Relaxed point defects in Ba6La2Fe4O15 (Cc)

Each is one defect in a periodic cell, named by the atoms that it adds and removes. Nearby atoms may have rearranged, and its site needn't be the most stable one. Unless it was free, the lattice is the bulk crystal's, which may come from another functional.

One interstitial Li atom (Ba24Fe16La8LiO60, net moment 41 μB), relaxed in r2SCAN+U with the lattice free:
109
Lattice="12.0187 -0.0095 -0.0277 5.9508 -10.2369 7.1339 0.0162 -20.4807 -0.0234" pbc="T T T"
Ba 11.978 -20.378 -0.014
Ba 5.957 -10.122 0.025
Ba 12.035 -13.726 0.099
Ba 6.071 -3.375 0.123
O 4.334 -18.161 0.984
O 10.509 -7.773 1.038
La 5.919 -20.086 1.14
La 3.387 -15.65 1.071
La 11.97 -9.827 1.123
O 1.514 -7.85 1.067
O 7.415 -18.083 1.182
Ba 8.6 -15.663 1.189
Ba 2.689 -5.461 1.194
La 9.489 -5.279 1.154
O 11.996 -5.166 1.151
O 5.81 -15.372 1.399
O 6.383 -12.312 1.397
O 12.421 -22.495 1.488
O 7.684 -9.21 1.644
O 10.111 -19.729 1.715
O 13.534 -19.353 1.772
Ba 9.216 -12.141 2.195
O 4.322 -9.332 2.154
Ba 3.13 -22.378 2.266
O 13.498 -14.506 2.284
O 11.991 -12.022 2.272
Fe 9.234 -8.449 2.302
Ba 6.234 -6.653 2.29
O 7.464 -4.197 2.301
Fe 12.11 -3.649 2.349
O 6.004 -22.193 2.357
Ba 8.814 -22.223 2.357
Fe 3.151 -18.702 2.362
Fe 8.732 -18.736 2.437
Ba 12.073 -16.974 2.387
O 10.613 -14.552 2.383
Ba 2.794 -11.989 2.395
Fe 2.668 -8.5 2.415
O 4.6 -4.262 2.372
Fe 6.072 -13.826 2.464
O 10.467 -24.312 3.14
O 3.069 -17.038 3.21
O 13.472 -9.635 3.234
O 8.911 -6.838 3.177
O 4.262 -19.9 3.314
Fe 12.033 -13.692 3.35
O 10.27 -9.687 3.268
O 13.594 -24.541 3.438
Fe 6.002 -23.908 3.367
O 7.529 -19.789 3.42
O 9.289 -17.262 3.459
O 7.634 -14.145 3.497
Ba 12.007 -20.604 3.575
O 4.632 -13.587 3.609
Ba 6.156 -10.678 3.556
O 3.209 -7.129 3.611
Ba 5.934 -17.133 3.702
Li 4.555 -8.412 3.948
Ba 11.995 -6.77 3.859
O 4.405 -22.978 4.581
O 10.447 -12.751 4.577
O 5.915 -25.57 4.71
Ba 8.646 -25.298 4.718
O 7.432 -22.902 4.732
La 5.91 -20.946 4.721
O 11.944 -15.319 4.728
La 9.407 -15.187 4.723
Ba 14.7 -15.037 4.72
O 13.495 -12.642 4.677
La 11.929 -10.712 4.696
La 15.374 -25.441 4.757
O 6.125 -8.222 4.875
O 12.413 -18.458 5.042
O 10.129 -21.266 5.297
O 16.063 -10.778 5.27
O 13.578 -21.554 5.37
O 7.671 -11.174 5.474
Ba 8.746 -18.735 5.849
O 7.416 -16.284 5.845
O 11.936 -8.653 5.841
Ba 9.103 -8.469 5.844
Fe 6.017 -27.111 5.853
O 13.499 -26.413 5.859
Fe 15.188 -22.309 5.857
O 5.933 -18.786 5.902
Ba 15.092 -18.663 5.887
Fe 12.092 -16.84 5.9
Fe 9.206 -12.104 5.89
O 10.525 -26.448 6.004
Fe 8.729 -22.251 6.005
O 16.568 -16.237 5.991
Ba 6.097 -13.816 6.019
Fe 14.783 -11.95 5.957
Ba 14.645 -28.974 6.078
Ba 12.08 -24.04 6.096
O 8.898 -13.721 6.741
O 16.459 -26.947 6.79
O 14.996 -23.896 6.802
O 16.324 -21.146 6.816
O 10.46 -16.774 6.783
O 10.337 -11.021 6.922
Fe 11.931 -27.353 7.045
O 7.508 -26.789 6.963
O 7.58 -21.122 6.975
Fe 5.985 -17.09 6.955
O 13.546 -16.404 7.043
O 15.333 -13.421 7.009
O 13.519 -10.984 6.983
O 9.227 -23.726 7.062
